Relaxed structures: P63/mmc LaSeF(0001) on F-43m InAs(111)A

4 cells of LaSeF(0001) on 4 of InAs(111)A, with [1-210] along [10-1]; the film is strained by +2.4% and +2.4% in the plane and −1.9% along its normal. The learned potential PET-MAD placed the film on the substrate, for up to three pairs of terminations. DFT then relaxed up to 6 Å on each side of the interface, with the rest of the substrate held and the rest of the film rigid, and the same atoms of each slab alone.

The interface (28 As, 20 F, 28 In, 20 La and 20 Se atoms), relaxed in r2SCAN+rVV10:
116
Lattice="8.6093 0 0 -4.3047 7.4559 0 0 0 57.6" pbc="T T F"
As 4.307 2.415 6.548
As -2.089 6.244 6.547
As 2.097 6.245 6.547
In 2.574 3.971 7.724
In 6.053 3.959 7.716
In 4.309 6.977 7.715
In 0.003 7.455 7.713
As 0 0.017 10.307
As -2.137 3.715 10.312
As 2.136 3.714 10.314
As 0 7.451 10.342
In 2.167 1.229 11.196
In 6.443 1.23 11.196
In -0.002 4.984 11.197
In 4.304 4.97 11.206
As 2.152 1.243 13.832
As 6.457 1.243 13.832
As 0 4.971 13.832
As 4.305 4.971 13.832
In 0 2.485 14.71
In 4.305 2.485 14.71
In -2.152 6.213 14.71
In 2.152 6.213 14.71
As 0 2.485 17.346
As 4.305 2.485 17.346
As -2.152 6.213 17.346
As 2.152 6.213 17.346
In 0 0 18.225
In 4.305 0 18.225
In -2.152 3.728 18.225
In 2.152 3.728 18.225
As 0 0 20.861
As 4.305 0 20.861
As -2.152 3.728 20.861
As 2.152 3.728 20.861
In 2.152 1.243 21.74
In 6.457 1.243 21.74
In 0 4.971 21.74
In 4.305 4.971 21.74
As 2.152 1.243 24.376
As 6.457 1.243 24.376
As 0 4.971 24.376
As 4.305 4.971 24.376
In 0.008 2.481 25.256
In 4.302 2.491 25.255
In -2.158 6.213 25.253
In 2.157 6.211 25.267
As -0.075 2.532 27.871
As 4.267 2.578 27.902
As -2.252 6.198 27.898
As 2.185 6.198 27.932
In 4.265 0.022 28.282
In -0.026 0.105 28.842
In 2.049 3.705 28.845
In 6.431 3.743 28.937
As -1.814 3.565 31.376
Se 2.342 3.739 31.377
Se -4.198 7.328 31.378
F 1.009 6.903 32.253
F 4.417 2.212 33.087
La 4.685 4.78 33.069
F -1.835 6.297 33.087
La 6.615 1.199 33.2
La 0.143 4.9 33.199
La 2.245 1.219 33.302
F 0.201 2.398 33.392
Se -2.002 3.671 35.225
Se 2.388 3.75 35.165
Se -4.18 7.286 35.165
Se 0.181 7.381 35.293
F 2.322 1.175 37.233
F 6.626 1.175 37.233
La 0.169 2.417 37.233
La 4.474 2.417 37.233
F 0.169 4.903 37.233
F 4.474 4.903 37.233
La -1.983 6.145 37.233
La 2.322 6.145 37.233
Se -1.983 3.66 39.244
Se 2.322 3.66 39.244
Se -4.135 7.388 39.244
Se 0.169 7.388 39.244
La 2.322 1.175 41.254
La 6.626 1.175 41.254
F 0.169 2.417 41.254
F 4.474 2.417 41.254
La 0.169 4.903 41.254
La 4.474 4.903 41.254
F -1.983 6.145 41.254
F 2.322 6.145 41.254
Se -1.983 3.66 43.264
Se 2.322 3.66 43.264
Se -4.135 7.388 43.264
Se 0.169 7.388 43.264
F 2.322 1.175 45.274
F 6.626 1.175 45.274
La 0.169 2.417 45.274
La 4.474 2.417 45.274
F 0.169 4.903 45.274
F 4.474 4.903 45.274
La -1.983 6.145 45.274
La 2.322 6.145 45.274
Se -1.926 3.624 47.26
Se 2.255 3.695 47.309
Se -4.202 7.423 47.309
Se 0.226 7.352 47.26
La 2.434 1.111 49.128
La 4.587 4.838 49.128
F 4.353 2.488 49.239
F -2.104 6.215 49.239
La 6.509 1.241 49.529
La 0.052 4.968 49.529
F 0.487 2.247 49.828
F 2.639 5.975 49.828
Se -2.081 3.718 51.088
Se 0.071 7.446 51.088

The strained slab of P63/mmc LaSeF(0001) alone (20 F, 20 La and 20 Se atoms), relaxed in r2SCAN+rVV10:
60
Lattice="8.6093 0 0 -4.3047 7.4559 0 0 0 33.6" pbc="T T F"
Se 0.165 0.031 7.001
Se 2.262 3.774 6.959
F -1.773 5.597 8.134
F 4.774 2.235 8.239
La 2.227 1.388 8.585
La 4.408 5.016 8.574
F 0.045 2.537 8.809
F 2.202 6.263 8.786
La 6.746 1.14 8.914
La 0.283 4.868 8.91
Se 0.063 7.441 10.699
Se -2.049 3.69 10.777
Se 2.387 3.654 10.797
Se -4.072 7.37 10.796
F 2.32 1.183 12.791
F 6.625 1.183 12.791
La 0.168 2.426 12.791
La 4.473 2.426 12.791
F 0.168 4.911 12.791
F 4.473 4.911 12.791
La -1.984 6.154 12.791
La 2.32 6.154 12.791
Se -1.984 3.669 14.801
Se 2.32 3.669 14.801
Se -4.137 7.397 14.801
Se 0.168 7.397 14.801
La 2.32 1.183 16.811
La 6.625 1.183 16.811
F 0.168 2.426 16.811
F 4.473 2.426 16.811
La 0.168 4.911 16.811
La 4.473 4.911 16.811
F -1.984 6.154 16.811
F 2.32 6.154 16.811
Se -1.984 3.669 18.821
Se 2.32 3.669 18.821
Se -4.137 7.397 18.821
Se 0.168 7.397 18.821
F 2.32 1.183 20.831
F 6.625 1.183 20.831
La 0.168 2.426 20.831
La 4.473 2.426 20.831
F 0.168 4.911 20.831
F 4.473 4.911 20.831
La -1.984 6.154 20.831
La 2.32 6.154 20.831
Se -1.928 3.633 22.817
Se 0.224 7.361 22.817
Se 2.253 3.704 22.866
Se -4.204 7.432 22.866
La 2.433 1.119 24.685
La 4.585 4.847 24.685
F 4.351 2.496 24.796
F -2.106 6.224 24.796
La 6.507 1.249 25.086
La 0.05 4.977 25.086
F 0.486 2.255 25.386
F 2.638 5.983 25.386
Se -2.083 3.726 26.646
Se 0.07 7.454 26.646

The interface (28 As, 20 F, 28 In, 20 La and 20 Se atoms), relaxed in r2SCAN+rVV10:
116
Lattice="8.6093 0 0 -4.3047 7.4559 0 0 0 60.48" pbc="T T F"
As 4.307 2.415 7.687
As -2.089 6.244 7.686
As 2.097 6.245 7.687
In 2.574 3.971 8.863
In 6.053 3.959 8.855
In 4.309 6.977 8.855
In 0.003 7.455 8.852
As 0 0.017 11.447
As -2.137 3.715 11.451
As 2.136 3.714 11.453
As 0 7.451 11.482
In 2.167 1.229 12.335
In 6.443 1.23 12.335
In -0.002 4.984 12.336
In 4.304 4.97 12.346
As 2.152 1.243 14.971
As 6.457 1.243 14.971
As 0 4.971 14.971
As 4.305 4.971 14.971
In 0 2.485 15.85
In 4.305 2.485 15.85
In -2.152 6.213 15.85
In 2.152 6.213 15.85
As 0 2.485 18.486
As 4.305 2.485 18.486
As -2.152 6.213 18.486
As 2.152 6.213 18.486
In 0 0 19.364
In 4.305 0 19.364
In -2.152 3.728 19.364
In 2.152 3.728 19.364
As 0 0 22
As 4.305 0 22
As -2.152 3.728 22
As 2.152 3.728 22
In 2.152 1.243 22.879
In 6.457 1.243 22.879
In 0 4.971 22.879
In 4.305 4.971 22.879
As 2.152 1.243 25.515
As 6.457 1.243 25.515
As 0 4.971 25.515
As 4.305 4.971 25.515
In 0.01 2.474 26.41
In 4.312 2.475 26.362
In -2.162 6.229 26.446
In 2.145 6.225 26.395
As 4.422 2.439 29.04
As 2.484 6.46 29.025
As 0.107 2.285 29.081
As -2.529 6.45 29.058
In -1.935 3.931 29.212
In 2.168 3.903 29.184
In -0.059 7.187 29.521
F 2.447 3.258 31.449
F -2.013 3.517 31.532
As 0.962 6.07 31.775
In 3.586 7.104 31.944
La 4.523 2.639 32.343
La 0.226 2.98 32.284
Se 4.422 5.138 33.951
Se 2.314 1.57 34.094
Se 6.679 1.623 34.142
Se 0.16 5.341 34.089
La 0.191 0.337 36.077
La 4.481 0.329 36.108
F 4.489 2.806 36.089
F 0.179 2.854 36.062
La -1.999 4.078 36.08
La 2.348 4.072 36.054
F -2.001 6.544 36.053
F 2.356 6.565 36.053
Se 2.332 1.583 38.089
Se 6.636 1.583 38.089
Se 0.179 5.311 38.089
Se 4.484 5.311 38.089
F 0.179 0.341 40.099
F 4.484 0.341 40.099
La 0.179 2.826 40.099
La 4.484 2.826 40.099
F -1.973 4.069 40.099
F 2.332 4.069 40.099
La -1.973 6.554 40.099
La 2.332 6.554 40.099
Se 2.332 1.583 42.109
Se 6.636 1.583 42.109
Se 0.179 5.311 42.109
Se 4.484 5.311 42.109
La 0.179 0.341 44.119
La 4.484 0.341 44.119
F 0.179 2.826 44.119
F 4.484 2.826 44.119
La -1.973 4.069 44.119
La 2.332 4.069 44.119
F -1.973 6.554 44.119
F 2.332 6.554 44.119
Se 2.332 1.583 46.13
Se 6.636 1.583 46.13
Se 0.179 5.311 46.13
Se 4.484 5.311 46.13
La 0.184 2.818 48.132
La 4.489 2.818 48.132
F -1.971 4.103 48.122
F 2.333 4.103 48.122
F 0.181 0.308 48.166
F 4.486 0.308 48.166
La -1.97 6.565 48.17
La 2.334 6.565 48.17
Se 2.328 1.605 50.117
Se 6.633 1.605 50.117
Se 0.179 5.243 50.194
Se 4.484 5.243 50.194
La -1.972 3.81 51.763
La 2.332 3.81 51.763
F 0.184 3.493 52.827
F 4.489 3.493 52.827

The strained slab of P63/mmc LaSeF(0001) alone (20 F, 20 La and 20 Se atoms), relaxed in r2SCAN+rVV10:
60
Lattice="8.6093 0 0 -4.3047 7.4559 0 0 0 34.56" pbc="T T F"
F 2.341 3.379 6.528
F 6.646 3.379 6.528
La 0.188 3.083 7.618
La 4.493 3.083 7.618
Se 2.341 1.654 9.188
Se 6.645 1.654 9.188
Se 0.188 5.304 9.26
Se 4.493 5.304 9.26
La 0.188 0.339 11.241
La 4.493 0.339 11.241
F 0.188 2.797 11.24
F 4.492 2.797 11.24
F -1.965 6.597 11.228
F 2.34 6.597 11.228
La -1.964 4.096 11.266
La 2.34 4.096 11.266
Se 2.339 1.592 13.258
Se 6.644 1.592 13.258
Se 0.187 5.32 13.258
Se 4.491 5.32 13.258
F 0.187 0.349 15.268
F 4.491 0.349 15.268
La 0.187 2.835 15.268
La 4.491 2.835 15.268
F -1.966 4.077 15.268
F 2.339 4.077 15.268
La -1.966 6.563 15.268
La 2.339 6.563 15.268
Se 2.339 1.592 17.279
Se 6.644 1.592 17.279
Se 0.187 5.32 17.279
Se 4.491 5.32 17.279
La 0.187 0.349 19.289
La 4.491 0.349 19.289
F 0.187 2.835 19.289
F 4.491 2.835 19.289
La -1.966 4.077 19.289
La 2.339 4.077 19.289
F -1.966 6.563 19.289
F 2.339 6.563 19.289
Se 2.339 1.592 21.299
Se 6.644 1.592 21.299
Se 0.187 5.32 21.299
Se 4.491 5.32 21.299
F 0.189 0.317 23.335
F 4.493 0.317 23.335
La 0.192 2.827 23.301
La 4.496 2.827 23.301
F -1.964 4.111 23.291
F 2.341 4.111 23.291
La -1.963 6.574 23.339
La 2.342 6.574 23.339
Se 2.336 1.614 25.286
Se 6.64 1.614 25.286
Se 0.187 5.252 25.363
Se 4.491 5.252 25.363
La -1.965 3.819 26.933
La 2.34 3.819 26.933
F 0.192 3.502 27.996
F 4.497 3.502 27.996
